Relaxed crystal structures

Ni4B2S6O25 (P-3), relaxed in r2SCAN+U:
{"group": "P-3", "cell": {"a": 7.945, "c": 7.464}, "sites": [["Ni", "2d", "1/3", "2/3", 0.0503], ["Ni", "2d", "1/3", "2/3", 0.4425], ["B", "2c", 0, 0, 0.1803], ["S", "6g", 0.0432, 0.3545, 0.7477], ["O", "1a", 0, 0, 0], ["O", "6g", 0.0593, 0.8648, 0.262], ["O", "6g", 0.117, 0.599, 0.2471], ["O", "6g", 0.1555, 0.429, 0.5844], ["O", "6g", 0.1593, 0.421, 0.9107]]}

LiLa4NiO8 (Cmmm), relaxed in r2SCAN+U:
{"group": "Cmmm", "cell": {"a": 5.312, "b": 12.866, "c": 5.315}, "sites": [["Li", "2a", 0, 0, 0], ["La", "4i", 0, 0.3628, 0], ["La", "4j", 0, 0.1364, 0.5], ["Ni", "2c", 0.5, 0, 0.5], ["O", "4i", 0, 0.1799, 0], ["O", "4j", 0, 0.3244, 0.5], ["O", "8o", 0.2543, 0, 0.2565]]}

CaNi2(O2)(PO4)2 (Fddd), relaxed in r2SCAN+U:
{"group": "Fddd", "origin": 2, "cell": {"a": 6.967, "b": 12.613, "c": 14.9}, "sites": [["Ca", "8a", 0.125, 0.125, 0.125], ["Ni", "16d", 0.5, 0.5, 0.5], ["P", "16g", 0.125, 0.125, 0.3317], ["O", "16g", 0.125, 0.125, 0.5823], ["O", "32h", 0.0494, 0.362, 0.5192], ["O", "32h", 0.0991, 0.026, 0.8593]]}

CaNi2(O2)(PO4)2 (C2/m), relaxed in r2SCAN+U:
{"group": "C2/m", "cell": {"a": 7.882, "b": 6.215, "c": 7.301, "beta": 110.6}, "sites": [["Ca", "2a", 0, 0, 0], ["Ni", "4f", 0.25, 0.25, 0.5], ["P", "4i", 0.4292, 0, 0.2184], ["O", "4i", 0.9127, 0, 0.4638], ["O", "4i", 0.325, 0, 0.3681], ["O", "8j", 0.047, 0.295, 0.2545], ["O", "4i", 0.7076, 0, -0.0141]]}

La2NiTiO6 (P21/c), relaxed in r2SCAN+U:
{"group": "P2_1/c", "cell": {"a": 5.552, "b": 5.588, "c": 9.622, "beta": 125.27}, "sites": [["La", "4e", 0.2422, 0.0353, 0.7492], ["Ni", "2a", 0, 0, 0], ["Ti", "2d", 0.5, 0, 0.5], ["O", "4e", 0.1808, 0.2066, 0.4596], ["O", "4e", 0.2521, 0.72, 0.4578], ["O", "4e", 0.3348, 0.0176, 0.2571]]}
